Relaxed structures: Fm-3m PbF2(110) on I-42d CuGaS2(110)

3 cells of PbF2(110) on 2 of CuGaS2(110), with [1-1-2] along [1-10]; the film is strained by +4.0% and +2.5% in the plane and −3.4% along its normal. The learned potential PET-MAD placed the film on the substrate, for up to three pairs of terminations. DFT then relaxed up to 6 Å on each side of the interface, with the rest of the substrate held and the rest of the film rigid, and the same atoms of each slab alone.

The interface (24 Cu, 54 F, 24 Ga, 27 Pb and 48 S atoms), relaxed in r2SCAN+rVV10:
177
Lattice="4.3727 6.0972 0 -8.5019 6.0972 0 0 0 53.76" pbc="T T F"
S -3.189 2.337 7.274
S -5.254 8.434 7.274
S -7.486 5.406 7.598
S -1.048 5.406 7.598
Cu -1.369 3.237 8.127
Ga -5.573 6.471 8.118
Ga 0.864 6.471 8.118
Cu -3.434 9.334 8.127
Cu -6.149 8.968 9.295
Cu 0.289 8.968 9.295
S 0.088 2.283 9.506
S -4.242 5.25 9.473
S 2.195 5.25 9.473
Ga -2.126 6.092 9.471
Ga 4.312 6.092 9.471
S -1.976 8.38 9.506
S -3.174 2.287 11.339
Ga -1.013 3.061 11.35
Cu -5.294 6.093 11.335
Cu 1.143 6.093 11.335
S -5.239 8.384 11.339
Ga -3.078 9.158 11.35
S -7.455 5.346 11.357
S -1.018 5.346 11.357
Cu 0 0 13.226
S 0.029 2.285 13.227
Ga -4.251 3.049 13.226
Ga 2.186 3.049 13.226
S -4.22 5.337 13.224
S 2.218 5.337 13.224
Cu -2.065 6.097 13.226
S -2.035 8.382 13.227
S -3.187 2.288 15.103
Cu -1.032 3.049 15.101
S -1.003 5.334 15.1
Ga -5.283 6.097 15.101
Ga 1.154 6.097 15.101
S -5.252 8.385 15.103
Cu -3.097 9.146 15.101
S -3.067 11.431 15.1
Ga 0 0 16.977
S 0.031 2.288 16.976
Cu -4.251 3.049 16.977
Cu 2.186 3.049 16.977
S -4.221 5.334 16.979
S 2.216 5.334 16.979
Ga -2.065 6.097 16.977
S -2.033 8.385 16.976
Ga -1.032 3.049 18.853
S -7.438 5.337 18.855
S -1.001 5.337 18.855
Cu -5.283 6.097 18.853
Cu 1.154 6.097 18.853
S -5.254 8.382 18.851
S 1.183 8.382 18.851
Ga -3.097 9.146 18.853
Cu 0 0 20.729
S 0.029 2.285 20.731
Ga -4.251 3.049 20.729
Ga 2.186 3.049 20.729
S -4.22 5.337 20.727
S 2.218 5.337 20.727
Cu -2.065 6.097 20.729
S -2.035 8.382 20.731
S -3.187 2.288 22.606
Cu -1.032 3.049 22.605
S -1.003 5.334 22.603
Ga -5.283 6.097 22.605
Ga 1.154 6.097 22.605
S -5.252 8.385 22.606
Cu -3.097 9.146 22.605
S -3.067 11.431 22.603
Ga 0.003 0.014 24.465
S 0.032 2.295 24.462
Cu -4.257 3.058 24.483
Cu 2.185 3.051 24.488
S -4.229 5.341 24.518
S 2.22 5.335 24.505
Ga -2.065 6.095 24.478
S -2.036 8.385 24.455
Ga -1.048 3.039 26.339
S -7.409 5.343 26.34
S -0.949 5.324 26.339
S 1.182 8.347 26.344
Ga -3.164 9.158 26.289
S -5.289 8.34 26.369
Cu -5.164 6.039 26.532
Cu 1.271 6.048 26.493
Cu 3.835 6.151 27.634
Cu -2.479 6.128 27.74
S -2.084 8.357 28.108
Ga 0.038 9.164 28.134
S -0.04 2.225 28.212
Ga 2.102 3.083 28.184
S -4.345 5.266 28.537
S 2.001 5.284 28.531
F -5.655 8.426 29.712
F 0.725 8.39 29.674
F -0.981 6.116 30.262
Pb -4.132 11.685 30.534
Pb -1.704 3.709 30.595
Pb -3.153 7.365 30.668
F -0.655 1.595 31.394
F -3.21 9.697 31.39
F -2.833 5.343 31.95
F 2.82 5 32.076
Pb 0.466 6.557 32.066
F -3.16 2.805 32.413
F -0.155 4.139 32.377
Pb -5.246 4.412 32.408
F -1.442 7.95 32.379
Pb -6.702 8.524 32.374
F -7.177 6.095 32.487
F -4.739 7.089 32.536
F 0.44 1.951 34.304
Pb -1.696 3.395 34.33
F -0.937 6.03 34.317
Pb -2.981 7.375 34.339
F -5.38 9.174 34.287
F -2.209 9.963 34.285
Pb -4.513 11.563 34.335
F -3.885 4.928 34.388
F 2.074 6.993 34.411
F -0.237 3.948 36.349
F -7.363 5.981 36.349
F -1.613 8.013 36.349
F -3.166 2.902 36.35
Pb -5.263 4.44 36.352
F 2.583 4.935 36.35
Pb 0.486 6.473 36.352
F -4.543 6.967 36.35
Pb -6.639 8.505 36.352
F 0.397 1.886 38.363
Pb -1.7 3.424 38.364
F -3.8 4.964 38.362
F -0.98 5.951 38.363
F 1.949 6.997 38.362
Pb -3.077 7.489 38.364
F -5.176 9.029 38.362
F -2.356 10.016 38.363
Pb -4.453 11.554 38.364
F -3.166 2.902 40.376
F -0.237 3.948 40.375
Pb -5.263 4.44 40.377
F 2.583 4.935 40.376
F -7.363 5.981 40.375
Pb 0.486 6.473 40.377
F -4.543 6.967 40.376
F -1.613 8.013 40.375
Pb -6.639 8.505 40.377
F 0.387 1.875 42.388
Pb -1.702 3.436 42.362
F -3.778 4.977 42.379
F -0.99 5.94 42.388
F 1.971 7.01 42.379
Pb -3.078 7.501 42.362
F -5.154 9.042 42.379
F -2.366 10.005 42.388
Pb -4.455 11.566 42.362
F -3.085 2.918 44.502
F -0.311 3.905 44.502
Pb -5.254 4.422 44.547
F 2.664 4.95 44.502
F -7.436 5.938 44.502
Pb 0.495 6.455 44.547
F -4.461 6.982 44.502
F -1.687 7.97 44.502
Pb -6.631 8.487 44.547
F 0.302 1.905 46.286
Pb -1.649 3.276 46.338
F -3.712 5.04 46.285
F -1.074 5.97 46.286
F 2.037 7.073 46.285
Pb -3.025 7.341 46.338
F -5.088 9.105 46.285
F -2.45 10.034 46.286
Pb -4.402 11.406 46.338

The strained slab of Fm-3m PbF2(110) alone (54 F and 27 Pb atoms), relaxed in r2SCAN+rVV10:
81
Lattice="4.3727 6.0972 0 -8.5019 6.0972 0 0 0 30.24" pbc="T T F"
F 0.29 1.852 7.238
Pb -1.668 3.247 7.201
F -1.086 5.919 7.237
Pb -3.042 7.311 7.199
F -5.097 9.062 7.249
F -2.459 9.979 7.246
Pb -4.418 11.376 7.191
F -3.719 4.998 7.255
F 2.019 7.031 7.25
F -3.094 2.872 9.01
F -0.308 3.863 9.004
Pb -5.26 4.388 8.979
F 2.647 4.91 9.004
F -7.436 5.897 8.999
Pb 0.486 6.421 8.975
F -4.477 6.939 9.008
F -1.679 7.925 9.005
Pb -6.64 8.451 8.972
F 0.381 1.825 11.123
Pb -1.703 3.394 11.147
F -3.78 4.931 11.13
F -0.995 5.893 11.111
F 1.974 6.968 11.138
Pb -3.079 7.458 11.146
F -5.154 8.998 11.127
F -2.376 9.961 11.12
Pb -4.46 11.526 11.143
F -3.171 2.867 13.108
F -0.242 3.913 13.107
Pb -5.268 4.405 13.109
F 2.578 4.899 13.108
F -7.368 5.945 13.107
Pb 0.481 6.437 13.109
F -4.548 6.932 13.108
F -1.619 7.977 13.107
Pb -6.645 8.47 13.109
F 0.391 1.851 15.121
Pb -1.705 3.388 15.122
F -3.805 4.929 15.12
F -0.985 5.916 15.121
F 1.944 6.961 15.12
Pb -3.082 7.453 15.122
F -5.181 8.993 15.12
F -2.361 9.98 15.121
Pb -4.458 11.518 15.122
F -3.171 2.867 17.133
F -0.242 3.913 17.133
Pb -5.268 4.405 17.135
F 2.578 4.899 17.133
F -7.368 5.945 17.133
Pb 0.481 6.437 17.135
F -4.548 6.932 17.133
F -1.619 7.977 17.133
Pb -6.645 8.47 17.135
F 0.381 1.84 19.146
Pb -1.707 3.401 19.12
F -3.783 4.942 19.136
F -0.995 5.904 19.146
F 1.966 6.974 19.136
Pb -3.083 7.465 19.12
F -5.159 9.007 19.136
F -2.371 9.969 19.146
Pb -4.46 11.53 19.12
F -3.09 2.882 21.259
F -0.316 3.87 21.26
Pb -5.26 4.387 21.305
F 2.659 4.914 21.259
F -7.442 5.902 21.26
Pb 0.489 6.419 21.305
F -4.467 6.947 21.259
F -1.692 7.934 21.26
Pb -6.636 8.451 21.305
F 0.297 1.869 23.044
F -3.717 5.005 23.043
F -1.079 5.934 23.044
F 2.032 7.037 23.043
F -5.094 9.07 23.043
F -2.456 9.999 23.044
Pb -1.654 3.241 23.096
Pb -3.031 7.305 23.096
Pb -4.407 11.37 23.096
